Relaxed structures: Cmcm ScSi(010) on I4/mcm Co2B(110)

2 cells of ScSi(010) on 2 of Co2B(110), with [100] along [1-1-1]; the film is strained by +3.4% and −2.4% in the plane and −0.1% along its normal. The learned potential PET-MAD placed the film on the substrate, for up to three pairs of terminations. DFT then relaxed up to 6 Å on each side of the interface, with the rest of the substrate held and the rest of the film rigid, and the same atoms of each slab alone.

The interface (16 B, 32 Co, 12 Sc and 12 Si atoms), relaxed in r2SCAN+rVV10:
72
Lattice="4.0712 0 0 0.3521 7.2435 0 0 0 40.32" pbc="T T F"
Co 3.694 2.716 6.775
Co 1.835 6.338 6.775
B 0.553 0.905 7.342
B 1.659 2.716 7.342
B 2.765 4.527 7.342
B 3.87 6.338 7.342
Co 2.588 0.905 7.908
Co 0.729 4.527 7.908
Co 0.622 2.106 9.079
Co 2.695 3.326 9.079
Co 2.834 5.728 9.079
Co 0.836 6.948 9.079
Co 2.588 0.905 10.249
Co 0.729 4.527 10.249
B 0.553 0.905 10.816
B 1.659 2.716 10.816
B 2.765 4.527 10.816
B 3.87 6.338 10.816
Co 3.694 2.716 11.383
Co 1.835 6.338 11.383
Co 3.588 0.295 12.553
Co 1.589 1.516 12.553
Co 1.728 3.917 12.553
Co 3.801 5.137 12.553
Co 3.694 2.716 13.724
Co 1.835 6.338 13.724
B 0.553 0.905 14.291
B 1.659 2.716 14.291
B 2.765 4.527 14.291
B 3.87 6.338 14.291
Co 0.729 4.527 14.848
Co 2.589 0.905 14.862
Co 0.622 2.112 16.032
Co 2.69 3.325 16.038
Co 2.838 5.729 16.038
Co 0.836 6.942 16.033
Co 2.588 0.905 17.196
Co 0.729 4.527 17.16
B 0.553 0.906 17.731
B 1.641 2.7 17.806
B 2.764 4.527 17.791
B 3.888 6.354 17.806
Co 3.673 2.715 18.348
Co 1.856 6.339 18.348
Co 1.664 3.961 19.428
Co 3.865 5.093 19.429
Co 3.625 0.358 19.462
Co 1.552 1.453 19.464
Sc 2.831 2.743 21.141
Sc 2.705 6.315 21.144
Si 0.732 4.529 21.63
Si 0.556 0.907 21.663
Si 0.661 2.726 23.277
Si 0.802 6.331 23.277
Sc 2.591 0.907 23.893
Sc 2.767 4.529 23.89
Sc 0.643 2.718 26.04
Sc 0.82 6.34 26.04
Si 2.591 0.909 26.609
Si 2.768 4.53 26.609
Si 2.679 2.72 28.211
Si 2.855 6.341 28.211
Sc 0.555 0.907 28.781
Sc 0.731 4.529 28.781
Sc 2.679 2.717 30.943
Sc 2.855 6.339 30.943
Si 0.555 0.909 31.532
Si 0.731 4.53 31.532
Si 0.643 2.721 33.132
Si 0.819 6.343 33.132
Sc 2.59 0.909 33.555
Sc 2.766 4.531 33.555

The strained slab of Cmcm ScSi(010) alone (12 Sc and 12 Si atoms), relaxed in r2SCAN+rVV10:
24
Lattice="4.0712 0 0 0.3521 7.2435 0 0 0 25.6" pbc="T T F"
Sc 2.678 2.718 6.628
Sc 2.854 6.34 6.628
Si 0.555 0.907 7.002
Si 0.731 4.529 7.002
Si 0.643 2.718 8.661
Si 0.819 6.339 8.661
Sc 2.59 0.907 9.225
Sc 2.766 4.529 9.225
Sc 0.642 2.717 11.43
Sc 0.818 6.338 11.43
Si 2.59 0.908 11.999
Si 2.766 4.529 11.999
Si 2.678 2.718 13.601
Si 2.854 6.34 13.601
Sc 0.554 0.906 14.171
Sc 0.73 4.528 14.171
Sc 2.678 2.716 16.333
Sc 2.854 6.338 16.333
Si 0.554 0.907 16.922
Si 0.73 4.529 16.922
Si 0.642 2.72 18.522
Si 0.818 6.342 18.522
Sc 2.588 0.908 18.945
Sc 2.765 4.53 18.945

The interface (16 B, 32 Co, 12 Sc and 12 Si atoms), relaxed in r2SCAN+rVV10:
72
Lattice="4.0712 0 0 0.3521 7.2435 0 0 0 40.32" pbc="T T F"
Co 0.622 2.106 6.784
Co 2.695 3.326 6.784
Co 2.834 5.728 6.784
Co 0.836 6.948 6.784
Co 2.588 0.905 7.954
Co 0.729 4.527 7.954
B 0.553 0.905 8.521
B 1.659 2.716 8.521
B 2.765 4.527 8.521
B 3.87 6.338 8.521
Co 3.694 2.716 9.088
Co 1.835 6.338 9.088
Co 3.588 0.295 10.258
Co 1.589 1.516 10.258
Co 1.728 3.917 10.258
Co 3.801 5.137 10.258
Co 3.694 2.716 11.429
Co 1.835 6.338 11.429
B 0.553 0.905 11.996
B 1.659 2.716 11.996
B 2.765 4.527 11.996
B 3.87 6.338 11.996
Co 2.588 0.905 12.562
Co 0.729 4.527 12.562
Co 0.622 2.106 13.733
Co 2.695 3.326 13.733
Co 2.834 5.728 13.733
Co 0.836 6.948 13.733
Co 2.569 0.911 14.896
Co 0.73 4.523 14.893
B 0.541 0.92 15.473
B 1.653 2.719 15.498
B 2.756 4.506 15.472
B 3.863 6.34 15.463
Co 3.688 2.715 16.017
Co 1.824 6.335 16.039
Co 3.526 0.304 17.177
Co 1.526 1.514 17.238
Co 1.752 3.922 17.236
Co 3.821 5.121 17.18
Co 1.803 6.329 18.347
Co 3.7 2.693 18.393
B 3.836 6.326 18.831
B 0.308 0.751 19.024
B 1.674 2.78 18.993
B 2.897 4.604 19.002
Co 2.341 0.928 19.509
Co 0.854 4.53 19.551
Sc 3.493 2.752 20.989
Sc 3.615 6.282 21.167
Si 1.405 0.917 21.661
Si 1.479 4.509 21.741
Si 1.411 2.692 23.268
Si 1.586 6.348 23.275
Sc 3.364 0.909 23.869
Sc 3.531 4.509 23.869
Sc 1.405 2.711 26.028
Sc 1.581 6.333 26.028
Si 3.353 0.902 26.598
Si 3.529 4.524 26.598
Si 3.44 2.713 28.199
Si 3.616 6.334 28.199
Sc 1.316 0.9 28.769
Sc 1.492 4.522 28.769
Sc 3.441 2.71 30.931
Sc 3.617 6.332 30.931
Si 1.317 0.902 31.52
Si 1.493 4.524 31.52
Si 1.404 2.714 33.12
Si 1.58 6.336 33.12
Sc 3.351 0.902 33.544
Sc 3.527 4.524 33.544
